Relaxed structures from a DFT study of B on Ge's site at the perfect screw dislocation in Ge (Fd-3m)

They can include metastable forms and reference structures, such as a clean host or a free molecule. Learned potentials proposed many of the starting structures, and made any amorphous part.

The defect in the dipole's cell (BGe575, charge -1), relaxed in r2SCAN:
576
Lattice="21.2816 -19.7002 2.0054 20.7081 19.7002 -2.014 0 0 16.0607" pbc="T T T"
Ge 30.17 10.242 -1.001
Ge 27.837 9.466 -0.77
Ge 13.868 6.905 -0.659
Ge 13.871 9.364 -0.724
Ge 16.189 10.206 -0.582
Ge 23.179 10.277 -0.563
Ge 25.488 13.586 -0.605
Ge 18.558 6.136 -0.486
Ge 25.535 6.141 -0.538
Ge 20.874 6.978 -0.475
Ge 20.859 9.438 -0.521
Ge 16.185 12.668 -0.548
Ge 23.168 12.74 -0.513
Ge 18.501 13.507 -0.47
Ge 25.572 3.671 -0.356
Ge 18.595 3.678 -0.339
Ge 18.474 15.966 -0.334
Ge 20.781 16.82 -0.311
Ge 20.715 19.276 -0.054
Ge 16.457 0.38 -0.03
Ge 23.355 0.436 -0.02
Ge 40.806 0.402 0.005
Ge 14.198 -0.474 0.051
Ge 5.838 0.471 0.085
Ge 27.711 -0.282 0.224
Ge 30.012 0.544 0.302
Ge 25.76 -3.656 0.419
Ge 14.119 -2.939 0.374
Ge 5.715 2.921 0.374
Ge 36.065 3.624 0.401
Ge 33.748 2.761 0.53
Ge 28.054 -2.752 0.576
Ge 8.048 3.672 0.629
Ge 11.827 -6.299 0.748
Ge 11.839 -3.878 0.669
Ge 8.046 6.153 0.732
Ge 30.453 -6.956 0.871
Ge 31.328 6.937 0.882
Ge 10.357 9.427 1.009
Ge 31.348 9.406 0.952
Ge 9.473 -6.995 1.085
Ge 10.36 6.958 1.09
Ge 32.77 -6.161 1.229
Ge 28.972 6.217 1.217
Ge 12.695 10.197 1.236
Ge 32.763 -3.681 1.336
Ge 28.911 3.783 1.301
Ge 26.678 10.282 1.288
Ge 26.675 12.751 1.349
Ge 7.065 -2.777 1.44
Ge 12.757 2.8 1.406
Ge 15.053 6.108 1.399
Ge 17.363 9.401 1.443
Ge 24.353 9.458 1.425
Ge 15.01 13.486 1.447
Ge 22.047 6.158 1.539
Ge 17.374 6.941 1.493
Ge 24.364 6.996 1.46
Ge 19.681 10.241 1.486
Ge 19.668 12.7 1.531
Ge 21.984 13.541 1.52
Ge 4.75 -3.645 1.564
Ge 35.098 -2.935 1.59
Ge 26.694 2.619 1.625
Ge 15.076 3.646 1.552
Ge 10.759 -0.568 1.675
Ge 19.773 2.856 1.704
Ge 22.082 3.698 1.679
Ge 21.949 16 1.665
Ge 34.963 -0.486 1.882
B 26.643 0.461 1.881
Ge 17.555 -0.453 2.037
Ge 24.681 -0.277 1.986
Ge 2.289 0.438 1.989
Ge 12.977 0.37 1.965
Ge 19.858 0.402 1.982
Ge 37.287 0.374 1.988
Ge 6.975 -0.341 2.116
Ge 20.037 -16.841 2.275
Ge 22.343 -15.985 2.297
Ge 22.279 -3.654 2.299
Ge 17.6 -2.91 2.278
Ge 24.582 -2.757 2.338
Ge 22.32 -13.525 2.433
Ge 19.973 -6.982 2.439
Ge 22.29 -6.122 2.447
Ge 15.292 -3.757 2.384
Ge 37.25 2.823 2.357
Ge 4.543 3.741 2.388
Ge 17.656 -12.761 2.477
Ge 24.635 -12.683 2.51
Ge 17.654 -10.297 2.528
Ge 24.634 -10.222 2.544
Ge 19.973 -9.447 2.484
Ge 15.3 -6.216 2.523
Ge 15.335 -13.606 2.57
Ge 26.953 -6.917 2.619
Ge 10.628 -2.894 2.615
Ge 12.976 -9.51 2.737
Ge 26.95 -9.375 2.685
Ge 12.986 -7.056 2.741
Ge 29.287 -3.639 2.688
Ge 32.535 3.641 2.666
Ge 29.288 -6.113 2.818
Ge 9.202 3.008 2.763
Ge 32.542 6.106 2.807
Ge 30.05 0.593 2.916
Ge 9.105 0.597 3.048
Ge 30.172 10.255 3.017
Ge 33.977 -7.048 3.234
Ge 8.3 -6.135 3.164
Ge 30.188 2.995 3.206
Ge 11.549 6.118 3.17
Ge 8.317 -3.659 3.283
Ge 11.554 3.646 3.315
Ge 27.844 7.001 3.283
Ge 13.863 9.401 3.299
Ge 27.844 9.463 3.272
Ge 31.6 -2.887 3.362
Ge 25.536 6.148 3.445
Ge 13.874 6.935 3.364
Ge 16.19 10.215 3.434
Ge 23.176 10.268 3.447
Ge 25.484 13.573 3.397
Ge 18.55 6.129 3.526
Ge 20.868 6.971 3.533
Ge 20.856 9.43 3.49
Ge 16.179 12.674 3.467
Ge 23.166 12.73 3.499
Ge 18.495 13.515 3.546
Ge 36.276 -3.756 3.592
Ge 3.544 -2.84 3.633
Ge 27.791 -0.232 3.613
Ge 16.27 2.818 3.619
Ge 25.563 3.679 3.558
Ge 38.585 -2.912 3.696
Ge 23.245 2.883 3.715
Ge 18.583 3.668 3.669
Ge 18.467 15.976 3.686
Ge 20.774 16.824 3.709
Ge 38.527 -0.454 3.936
Ge 23.365 0.428 3.929
Ge 3.379 -0.395 3.986
Ge 21.063 -0.416 3.997
Ge 16.321 0.371 3.989
Ge 33.929 0.367 4.016
Ge 40.831 0.401 3.99
Ge 20.691 19.279 3.989
Ge 13.999 -0.489 4.1
Ge 5.638 0.458 4.068
Ge 23.521 -16.808 4.277
Ge 18.857 -16.029 4.319
Ge 18.777 -3.726 4.3
Ge 21.084 -2.869 4.272
Ge 31.701 -0.561 4.304
Ge 18.796 -6.184 4.438
Ge 25.745 -3.627 4.399
Ge 14.116 -2.939 4.388
Ge 5.713 2.922 4.391
Ge 36.059 3.641 4.43
Ge 18.832 -13.567 4.462
Ge 25.807 -13.501 4.52
Ge 21.148 -12.718 4.451
Ge 21.143 -10.256 4.493
Ge 23.461 -9.409 4.534
Ge 16.481 -7.027 4.517
Ge 23.459 -6.945 4.48
Ge 28.018 -2.671 4.474
Ge 14.162 -12.788 4.626
Ge 16.48 -9.487 4.552
Ge 25.775 -6.094 4.578
Ge 11.783 -3.691 4.644
Ge 33.738 2.798 4.575
Ge 28.128 -12.684 4.695
Ge 14.165 -10.333 4.693
Ge 28.128 -10.226 4.708
Ge 11.781 -6.171 4.748
Ge 7.992 3.861 4.685
Ge 8.001 6.282 4.763
Ge 30.461 -6.979 4.89
Ge 31.353 6.947 4.885
Ge 30.456 -9.44 4.965
Ge 10.363 9.433 5.026
Ge 31.356 9.413 4.962
Ge 9.467 -6.976 5.109
Ge 10.356 6.972 5.1
Ge 32.817 -6.291 5.227
Ge 29.039 6.14 5.245
Ge 32.82 -3.871 5.304
Ge 29.036 3.66 5.342
Ge 12.692 10.215 5.282
Ge 26.661 10.304 5.298
Ge 7.075 -2.819 5.421
Ge 15.052 6.092 5.412
Ge 24.351 9.447 5.433
Ge 26.659 12.762 5.366
Ge 12.767 2.762 5.453
Ge 17.373 6.935 5.509
Ge 24.362 6.981 5.46
Ge 17.363 9.398 5.456
Ge 19.684 10.239 5.498
Ge 19.673 12.701 5.541
Ge 15.012 13.486 5.472
Ge 21.991 13.545 5.531
Ge 4.756 -3.666 5.565
Ge 35.101 -2.939 5.602
Ge 26.701 2.91 5.606
Ge 15.084 3.623 5.57
Ge 22.039 6.164 5.551
Ge 9.075 0.55 5.691
Ge 19.761 2.857 5.713
Ge 22.065 3.708 5.688
Ge 21.96 16.007 5.676
Ge 26.838 0.46 5.817
Ge 35.168 -0.476 5.922
Ge 17.564 -0.454 5.993
Ge 6.858 -0.39 5.98
Ge 24.517 -0.376 5.991
Ge 19.857 0.401 5.95
Ge 37.43 0.374 6.006
Ge 12.86 0.326 6.128
Ge 2.285 0.436 6.057
Ge 20.044 -16.844 6.285
Ge 22.351 -15.993 6.307
Ge 22.256 -3.682 6.318
Ge 17.596 -2.908 6.281
Ge 22.327 -13.532 6.446
Ge 15.29 -3.758 6.4
Ge 24.567 -2.825 6.358
Ge 37.273 2.819 6.361
Ge 4.54 3.742 6.4
Ge 17.655 -12.756 6.495
Ge 24.642 -12.686 6.524
Ge 17.651 -10.295 6.545
Ge 19.969 -9.451 6.501
Ge 19.964 -6.991 6.457
Ge 15.304 -6.217 6.529
Ge 22.28 -6.142 6.464
Ge 15.336 -13.597 6.597
Ge 24.634 -10.226 6.557
Ge 26.951 -6.939 6.622
Ge 29.246 -3.616 6.631
Ge 9.203 2.875 6.63
Ge 12.978 -9.498 6.72
Ge 26.959 -9.407 6.691
Ge 12.982 -7.037 6.705
Ge 32.501 3.637 6.712
Ge 29.267 -6.098 6.806
Ge 10.629 -3.022 6.778
Ge 32.522 6.111 6.831
Ge 31.71 -0.61 6.946
Ge 30.173 10.248 7.028
Ge 10.731 -0.612 7.063
Ge 8.279 -6.132 7.188
Ge 31.605 -3.019 7.224
Ge 11.529 6.113 7.179
Ge 33.971 -7.027 7.301
Ge 8.278 -3.661 7.331
Ge 11.514 3.638 7.3
Ge 27.836 7.023 7.252
Ge 13.871 9.364 7.307
Ge 27.839 9.474 7.258
Ge 30.19 2.874 7.377
Ge 13.869 6.905 7.372
Ge 16.189 10.206 7.449
Ge 25.489 13.584 7.424
Ge 18.559 6.136 7.542
Ge 25.524 6.186 7.472
Ge 20.86 9.439 7.508
Ge 23.182 10.272 7.459
Ge 16.185 12.668 7.483
Ge 23.17 12.736 7.514
Ge 36.273 -3.757 7.605
Ge 3.566 -2.843 7.638
Ge 16.287 2.826 7.645
Ge 25.54 3.731 7.614
Ge 20.874 6.979 7.552
Ge 18.501 13.507 7.56
Ge 38.578 -2.911 7.722
Ge 23.231 2.891 7.716
Ge 18.593 3.677 7.688
Ge 18.473 15.966 7.697
Ge 20.781 16.818 7.72
Ge 33.841 0.323 7.879
Ge 38.521 -0.457 8.004
Ge 3.518 -0.394 8.008
Ge 20.991 -0.419 8.008
Ge 27.844 -0.38 7.994
Ge 16.465 0.379 7.991
Ge 23.292 0.434 7.952
Ge 40.806 0.402 8.034
Ge 20.712 19.275 7.977
Ge 14.203 -0.473 8.076
Ge 5.837 0.471 8.116
Ge 23.514 -16.805 8.303
Ge 18.87 -16.023 8.329
Ge 18.763 -3.723 8.313
Ge 21.069 -2.873 8.287
Ge 30.059 0.55 8.322
Ge 25.751 -3.654 8.431
Ge 14.121 -2.937 8.403
Ge 5.715 2.922 8.404
Ge 36.069 3.623 8.431
Ge 18.839 -13.564 8.473
Ge 25.81 -13.498 8.544
Ge 21.153 -12.719 8.462
Ge 21.144 -10.26 8.506
Ge 23.461 -9.415 8.549
Ge 16.469 -7.029 8.534
Ge 23.454 -6.956 8.497
Ge 18.784 -6.184 8.453
Ge 14.146 -12.776 8.646
Ge 16.473 -9.489 8.569
Ge 25.773 -6.116 8.589
Ge 28.069 -2.804 8.572
Ge 33.753 2.758 8.556
Ge 14.146 -10.308 8.707
Ge 11.841 -3.876 8.698
Ge 8.048 3.673 8.659
Ge 28.123 -12.66 8.761
Ge 28.125 -10.205 8.753
Ge 11.829 -6.296 8.777
Ge 8.046 6.154 8.762
Ge 30.454 -6.951 8.891
Ge 31.349 6.967 8.911
Ge 30.459 -9.423 8.977
Ge 10.354 9.434 9.041
Ge 31.359 9.429 8.983
Ge 9.475 -6.99 9.114
Ge 10.359 6.963 9.121
Ge 28.995 6.275 9.248
Ge 32.771 -6.161 9.258
Ge 28.986 3.855 9.328
Ge 12.695 10.198 9.266
Ge 26.679 10.284 9.318
Ge 32.766 -3.681 9.359
Ge 12.758 2.799 9.437
Ge 15.054 6.107 9.429
Ge 26.676 12.753 9.379
Ge 7.066 -2.778 9.469
Ge 17.376 6.94 9.524
Ge 24.361 7.006 9.491
Ge 17.364 9.4 9.473
Ge 24.352 9.465 9.456
Ge 19.682 10.241 9.516
Ge 15.009 13.486 9.478
Ge 4.75 -3.646 9.594
Ge 35.101 -2.936 9.619
Ge 26.707 2.917 9.626
Ge 15.077 3.645 9.582
Ge 22.044 6.165 9.57
Ge 19.669 12.7 9.561
Ge 21.986 13.536 9.55
Ge 10.764 -0.567 9.706
Ge 19.766 2.857 9.734
Ge 22.072 3.705 9.711
Ge 21.95 15.996 9.695
Ge 34.976 -0.488 9.911
Ge 26.64 0.454 9.94
Ge 24.38 -0.394 10.024
Ge 2.288 0.437 10.02
Ge 12.984 0.37 9.995
Ge 19.85 0.403 10.013
Ge 37.295 0.374 10.018
Ge 17.55 -0.452 10.067
Ge 6.976 -0.342 10.145
Ge 20.038 -16.841 10.306
Ge 22.344 -15.984 10.328
Ge 22.24 -3.695 10.332
Ge 17.601 -2.909 10.308
Ge 15.293 -3.754 10.413
Ge 24.546 -2.84 10.374
Ge 37.252 2.823 10.387
Ge 4.543 3.742 10.418
Ge 22.32 -13.525 10.464
Ge 17.655 -12.766 10.507
Ge 24.635 -12.682 10.54
Ge 19.966 -9.459 10.514
Ge 19.957 -6.999 10.469
Ge 22.271 -6.153 10.478
Ge 15.334 -13.608 10.6
Ge 17.648 -10.304 10.559
Ge 24.634 -10.221 10.574
Ge 26.953 -6.914 10.649
Ge 15.303 -6.212 10.553
Ge 10.63 -2.893 10.645
Ge 26.95 -9.373 10.714
Ge 29.303 -3.641 10.718
Ge 32.541 3.637 10.695
Ge 12.985 -9.498 10.767
Ge 12.991 -7.047 10.772
Ge 29.291 -6.114 10.842
Ge 9.202 3.008 10.793
Ge 32.542 6.106 10.838
Ge 30.083 0.594 10.966
Ge 30.175 10.262 11.05
Ge 9.107 0.597 11.077
Ge 8.301 -6.133 11.194
Ge 11.549 6.119 11.199
Ge 33.976 -7.048 11.265
Ge 8.318 -3.657 11.313
Ge 30.19 3.003 11.252
Ge 11.554 3.646 11.345
Ge 27.845 7.013 11.322
Ge 13.863 9.402 11.329
Ge 27.845 9.473 11.306
Ge 31.614 -2.886 11.391
Ge 13.874 6.935 11.394
Ge 25.485 13.572 11.428
Ge 25.524 6.191 11.497
Ge 20.856 9.432 11.522
Ge 16.191 10.215 11.464
Ge 23.178 10.265 11.485
Ge 16.179 12.674 11.498
Ge 23.168 12.727 11.532
Ge 36.275 -3.756 11.624
Ge 25.546 3.735 11.634
Ge 18.551 6.128 11.558
Ge 20.868 6.973 11.567
Ge 18.495 13.515 11.577
Ge 38.584 -2.912 11.727
Ge 3.545 -2.841 11.663
Ge 16.27 2.818 11.651
Ge 23.239 2.891 11.742
Ge 18.583 3.668 11.704
Ge 18.467 15.976 11.717
Ge 20.775 16.822 11.739
Ge 27.957 -0.328 11.929
Ge 38.525 -0.454 11.972
Ge 3.379 -0.395 12.016
Ge 16.327 0.372 12.026
Ge 23.298 0.437 12.025
Ge 33.954 0.369 12.049
Ge 40.829 0.4 12.023
Ge 20.691 19.278 12.02
Ge 14.004 -0.488 12.133
Ge 21.015 -0.419 12.053
Ge 5.638 0.458 12.097
Ge 23.52 -16.808 12.307
Ge 18.859 -16.029 12.35
Ge 18.771 -3.729 12.334
Ge 21.077 -2.874 12.311
Ge 31.736 -0.564 12.341
Ge 14.119 -2.938 12.42
Ge 5.713 2.922 12.421
Ge 18.832 -13.568 12.493
Ge 21.148 -12.719 12.482
Ge 21.141 -10.258 12.525
Ge 16.478 -7.029 12.549
Ge 23.454 -6.95 12.513
Ge 18.792 -6.187 12.471
Ge 25.741 -3.632 12.453
Ge 36.061 3.642 12.461
Ge 25.807 -13.5 12.551
Ge 16.479 -9.489 12.583
Ge 23.46 -9.413 12.566
Ge 25.772 -6.1 12.61
Ge 28.056 -2.766 12.568
Ge 33.741 2.798 12.609
Ge 14.163 -12.79 12.657
Ge 28.128 -12.682 12.725
Ge 14.164 -10.333 12.724
Ge 28.128 -10.224 12.739
Ge 11.784 -3.689 12.676
Ge 7.992 3.861 12.715
Ge 11.784 -6.169 12.78
Ge 8.001 6.282 12.793
Ge 30.456 -6.965 12.929
Ge 31.352 6.944 12.916
Ge 30.453 -9.43 12.998
Ge 31.355 9.411 12.993
Ge 9.468 -6.971 13.142
Ge 10.356 6.973 13.129
Ge 10.361 9.436 13.057
Ge 32.817 -6.292 13.259
Ge 32.823 -3.872 13.337
Ge 29.037 6.137 13.279
Ge 12.692 10.216 13.313
Ge 26.66 10.305 13.334
Ge 29.035 3.658 13.389
Ge 15.052 6.092 13.442
Ge 26.658 12.763 13.4
Ge 7.075 -2.819 13.451
Ge 12.767 2.762 13.483
Ge 17.373 6.935 13.54
Ge 24.361 6.983 13.524
Ge 17.364 9.398 13.487
Ge 24.35 9.449 13.48
Ge 19.684 10.239 13.53
Ge 15.012 13.486 13.503
Ge 4.756 -3.666 13.595
Ge 35.102 -2.938 13.634
Ge 15.084 3.623 13.601
Ge 22.039 6.165 13.585
Ge 19.673 12.701 13.572
Ge 21.991 13.545 13.563
Ge 9.075 0.55 13.72
Ge 19.764 2.856 13.748
Ge 26.701 2.906 13.653
Ge 22.069 3.71 13.727
Ge 21.96 16.006 13.706
Ge 17.562 -0.453 14.041
Ge 35.166 -0.476 13.967
Ge 6.858 -0.39 14.01
Ge 24.52 -0.374 14.043
Ge 19.854 0.403 14.019
Ge 37.428 0.374 14.044
Ge 26.844 0.468 14.002
Ge 2.285 0.435 14.087
Ge 12.86 0.326 14.159
Ge 20.044 -16.845 14.316
Ge 22.35 -15.994 14.339
Ge 17.596 -2.908 14.317
Ge 15.29 -3.759 14.433
Ge 22.257 -3.682 14.355
Ge 24.567 -2.824 14.41
Ge 37.272 2.82 14.394
Ge 4.54 3.741 14.431
Ge 22.327 -13.533 14.477
Ge 17.656 -12.756 14.527
Ge 19.969 -9.451 14.533
Ge 19.964 -6.991 14.489
Ge 22.279 -6.142 14.497
Ge 15.337 -13.597 14.629
Ge 24.641 -12.687 14.556
Ge 17.651 -10.295 14.577
Ge 24.633 -10.227 14.589
Ge 15.304 -6.218 14.561
Ge 26.959 -9.409 14.723
Ge 12.982 -7.038 14.736
Ge 26.948 -6.942 14.658
Ge 29.248 -3.617 14.724
Ge 9.203 2.875 14.66
Ge 32.493 3.631 14.744
Ge 12.978 -9.499 14.751
Ge 10.629 -3.022 14.809
Ge 29.261 -6.098 14.859
Ge 32.518 6.104 14.863
Ge 31.675 -0.611 14.984
Ge 10.73 -0.612 15.093
Ge 8.279 -6.131 15.221
Ge 11.529 6.112 15.208
Ge 33.971 -7.026 15.333
Ge 31.613 -3.022 15.259
Ge 11.514 3.637 15.329
Ge 27.832 7.013 15.289
Ge 8.278 -3.661 15.363
Ge 30.183 2.863 15.422
Ge 36.272 -3.757 15.638
Ge 3.566 -2.844 15.669
Ge 16.288 2.826 15.676
Ge 23.245 2.881 15.745
Ge 38.578 -2.911 15.753
Ge 33.815 0.325 15.914
Ge 38.522 -0.457 16.038
Ge 3.519 -0.394 16.038
Ge 21.039 -0.411 16.061
Ge 23.514 -16.806 16.333
Ge 18.769 -3.72 16.346
Ge 21.076 -2.865 16.324
Ge 18.869 -16.023 16.36
Ge 18.839 -13.564 16.505
Ge 21.153 -12.718 16.493
Ge 21.145 -10.259 16.538
Ge 23.455 -6.955 16.529
Ge 18.787 -6.18 16.486
Ge 25.81 -13.5 16.575
Ge 16.473 -9.489 16.6
Ge 23.46 -9.414 16.581
Ge 16.471 -7.028 16.566
Ge 25.771 -6.116 16.622
Ge 14.143 -12.779 16.677
Ge 14.146 -10.31 16.738
Ge 28.123 -12.661 16.792
Ge 28.125 -10.207 16.785
Ge 30.459 -9.426 17.01
